Relaxed structures: Fr4TiSe4

One point defect at a time was put into Fr4TiSe4: Ti vacancy; Se vacancy; Fr vacancy. The perfect cell has 36 atoms. Its lattice was held, and the atoms relaxed.

Fr4TiSe4 (I-42m), relaxed in r2SCAN:
{"group": "I-42m", "cell": {"a": 7.375, "c": 14.554}, "sites": [["Fr", "8i", 0.1958, 0.1958, 0.3563], ["Se", "8i", 0.187, 0.187, 0.0972], ["Ti", "2a", 0, 0, 0]]}

Fr4TiSe4 (I-42m), relaxed in PBEsol:
{"group": "I-42m", "cell": {"a": 7.238, "c": 14.319}, "sites": [["Fr", "8i", 0.1965, 0.1965, 0.3566], ["Se", "8i", 0.1895, 0.1895, 0.0983], ["Ti", "2a", 0, 0, 0]]}

A neutral Ti vacancy in Fr4TiSe4 (I-42m), 36-atom cell, spin-polarized, relaxed in r2SCAN:
{"group": "I-4m2", "cell": {"a": 10.43, "c": 29.109}, "sites": [["Fr", "8i", 0, 0.1944, 0.1784], ["Fr", "8i", 0, 0.1977, 0.678], ["Fr", "8i", 0, 0.3003, 0.9337], ["Fr", "8i", 0, 0.3022, 0.4273], ["Se", "8i", 0, 0.1643, 0.0514], ["Se", "8i", 0, 0.1868, 0.5484], ["Se", "8i", 0, 0.3133, 0.2987], ["Se", "8i", 0, 0.3135, 0.799], ["Ti", "2b", 0, 0, 0.5], ["Ti", "2c", 0, 0.5, 0.25], ["Ti", "2d", 0, 0.5, 0.75]]}

A neutral Ti vacancy in Fr4TiSe4 (I-42m), 36-atom cell, spin-polarized, relaxed in PBEsol:
{"group": "I-4m2", "cell": {"a": 10.237, "c": 28.639}, "sites": [["Fr", "8i", 0, 0.1955, 0.1776], ["Fr", "8i", 0, 0.1984, 0.6783], ["Fr", "8i", 0, 0.3008, 0.9338], ["Fr", "8i", 0, 0.3019, 0.4276], ["Se", "8i", 0, 0.1566, 0.0497], ["Se", "8i", 0, 0.1893, 0.549], ["Se", "8i", 0, 0.3105, 0.2991], ["Se", "8i", 0, 0.311, 0.7996], ["Ti", "2b", 0, 0, 0.5], ["Ti", "2c", 0, 0.5, 0.25], ["Ti", "2d", 0, 0.5, 0.75]]}

A neutral Se vacancy in Fr4TiSe4 (I-42m), 36-atom cell, relaxed in r2SCAN:
35
Lattice="7.3751 -7.3751 0 7.3751 7.3751 0 -7.3751 0 14.5544" pbc="T T T"
Se 6.013 -6.013 1.441
Se 1.389 -1.389 1.4
Se 8.72 -1.345 1.44
Se 5.96 1.415 1.366
Fr 5.116 -2.237 2.082
Fr 2.217 2.254 2.117
Fr 9.612 2.26 2.082
Fr 5.121 5.158 2.117
Fr 1.346 -1.346 5.119
Fr 5.929 1.446 5.135
Fr 8.827 -1.452 5.204
Fr 5.851 -5.851 5.279
Se 2.247 -5.128 5.809
Se 5.128 -2.247 5.809
Se 2.299 2.307 5.892
Se 5.068 5.076 5.892
Ti 3.471 -3.471 7.053
Ti 3.709 3.666 7.293
Se 5.113 2.262 8.681
Se 2.348 5.027 8.738
Se 2.332 -2.332 8.839
Fr 1.49 -5.933 9.323
Fr 5.933 -1.49 9.323
Fr -1.327 -1.623 9.408
Fr 1.623 1.327 9.408
Fr 2.256 -2.256 12.549
Fr -2.245 2.245 12.456
Fr 5.144 2.231 12.475
Fr 2.249 5.126 12.466
Se 1.386 -5.998 13.138
Se -1.386 -1.368 13.127
Se 5.998 -1.386 13.138
Se 1.368 1.386 13.127
Ti -0.018 0.018 14.548
Ti -7.37 -0.005 14.553

A neutral Se vacancy in Fr4TiSe4 (I-42m), 36-atom cell, relaxed in PBEsol:
35
Lattice="7.2383 -7.2383 0 7.2383 7.2383 0 -7.2383 0 14.3193" pbc="T T T"
Ti 0.007 -0.007 -0.001
Se 5.885 -5.885 1.435
Se 1.383 -1.383 1.393
Se 8.582 -1.343 1.429
Se 5.836 1.402 1.367
Fr 5.029 -2.193 2.043
Fr 9.431 2.209 2.043
Fr 2.172 2.204 2.08
Fr 5.035 5.067 2.08
Fr 1.319 -1.319 5.031
Fr 8.675 -1.437 5.119
Fr 5.812 1.426 5.063
Fr 5.745 -5.745 5.191
Se 2.197 -5.047 5.707
Se 5.047 -2.197 5.707
Se 2.237 2.245 5.781
Se 4.993 5.001 5.781
Ti 3.41 -3.41 6.935
Ti 3.641 3.597 7.176
Se 5.038 2.201 8.562
Se 2.283 4.956 8.606
Se 2.269 -2.269 8.686
Fr 1.468 -5.816 9.182
Fr 5.816 -1.468 9.182
Fr -1.33 -1.585 9.252
Fr 1.585 1.33 9.252
Fr 2.209 -2.209 12.343
Fr -2.197 2.197 12.267
Fr 5.058 2.181 12.276
Fr 2.204 5.035 12.266
Se 1.383 -5.871 12.912
Se -1.377 -1.361 12.902
Se 5.871 -1.383 12.912
Se 1.361 1.377 12.902
Ti -0.014 0.014 14.316

A neutral Fr vacancy in Fr4TiSe4 (I-42m), 36-atom cell, spin-polarized, relaxed in r2SCAN:
35
Lattice="7.3751 -7.3751 0 7.3751 7.3751 0 -7.3751 0 14.5544" pbc="T T T"
Ti 7.35 0.025 0.007
Se 5.96 -5.96 1.409
Se 8.726 -1.351 1.411
Se 1.328 -1.328 1.358
Se 5.968 1.407 1.414
Fr 5.036 -2.175 2.149
Fr 2.224 2.2 2.148
Fr 9.55 2.339 2.149
Fr 5.176 5.151 2.148
Fr 8.818 -1.443 5.166
Fr -1.175 1.175 5.201
Fr 5.914 1.461 5.217
Se 2.406 -5.205 5.846
Se 5.205 -2.406 5.846
Se 2.318 2.37 5.892
Se 5.005 5.057 5.892
Ti 3.716 -3.716 7.179
Ti 3.666 3.709 7.328
Se 5.084 -5.084 8.643
Se 2.371 -2.371 8.654
Se 5.065 2.31 8.727
Se 2.285 5.09 8.741
Fr -1.371 -1.485 9.324
Fr 1.485 1.371 9.324
Fr 1.443 -5.93 9.356
Fr 5.93 -1.443 9.356
Fr -2.262 2.262 12.447
Fr 2.221 -2.221 12.471
Fr 5.085 2.29 12.477
Fr 2.213 5.162 12.462
Se 1.344 -5.943 13.12
Se -1.403 -1.348 13.139
Se 5.943 -1.344 13.12
Se 1.348 1.403 13.139
Ti 7.329 0.046 14.528

A neutral Fr vacancy in Fr4TiSe4 (I-42m), 36-atom cell, spin-polarized, relaxed in PBEsol:
35
Lattice="7.2383 -7.2383 0 7.2383 7.2383 0 -7.2383 0 14.3193" pbc="T T T"
Ti 7.223 0.016 0.01
Se 1.334 -1.334 1.341
Se 5.841 -5.841 1.403
Se 8.592 -1.354 1.406
Se 5.848 1.39 1.412
Fr 4.961 -2.142 2.117
Fr 2.18 2.145 2.112
Fr 9.38 2.277 2.117
Fr 5.093 5.058 2.112
Fr 8.652 -1.413 5.09
Fr -1.19 1.19 5.129
Fr 5.795 1.443 5.139
Se 2.331 -5.113 5.74
Se 5.113 -2.331 5.74
Se 2.251 2.315 5.778
Se 4.924 4.988 5.778
Ti 3.635 -3.635 7.072
Ti 3.591 3.648 7.204
Se 5 -5 8.523
Se 2.293 -2.293 8.53
Se 4.983 2.255 8.599
Se 2.218 5.02 8.611
Fr 1.423 -5.808 9.199
Fr -1.36 -1.45 9.166
Fr 5.808 -1.423 9.199
Fr 1.45 1.36 9.166
Fr -2.206 2.206 12.246
Fr 2.182 -2.182 12.265
Fr 5.007 2.231 12.274
Fr 2.177 5.062 12.258
Se 1.346 -5.824 12.891
Se -1.386 -1.35 12.915
Se 5.824 -1.346 12.891
Se 1.35 1.386 12.915
Ti 7.203 0.035 14.291
